Relaxed crystal structures

LaAgTi2O6 (Fm-3m), relaxed in r2SCAN:
{"group": "Fm-3m", "cell": {"a": 7.766}, "sites": [["La", "4a", 0, 0, 0], ["Ag", "4b", 0.5, 0.5, 0.5], ["Ti", "8c", 0.25, 0.25, 0.25], ["O", "24d", 0, 0.25, 0.25]]}

LaAgO2 (R-3m), relaxed in r2SCAN:
{"group": "R-3m", "cell": {"a": 3.736, "c": 15.601}, "sites": [["Ag", "3a", 0, 0, 0], ["La", "3b", 0, 0, 0.5], ["O", "6c", 0, 0, 0.2402]]}

LaAgO2 (I41/amd), relaxed in r2SCAN:
{"group": "I4_1/amd", "origin": 1, "cell": {"a": 4.714, "c": 12.056}, "sites": [["La", "4a", 0, 0, 0], ["Ag", "4b", 0, 0, 0.5], ["O", "8e", 0, 0, 0.2053]]}

LaAgO2 (P21/c), relaxed in r2SCAN:
{"group": "P2_1/c", "cell": {"a": 6.673, "b": 6.673, "c": 7.009, "beta": 118.31}, "sites": [["Ag", "4e", 0.2074, 0.8746, 0.164], ["La", "4e", 0.751, 0.8746, 0.2483], ["O", "4e", 0.427, 0.0963, 0.156], ["O", "4e", 0.9769, 0.6513, 0.146]]}

LaAgO2 (P3m1), relaxed in r2SCAN:
{"group": "P3m1", "cell": {"a": 3.746, "c": 5.737}, "sites": [["La", "1a", 0, 0, 0], ["O", "1b", "1/3", "2/3", 0.1735], ["O", "1c", "2/3", "1/3", 0.7841], ["Ag", "1b", "1/3", "2/3", 0.5522]]}
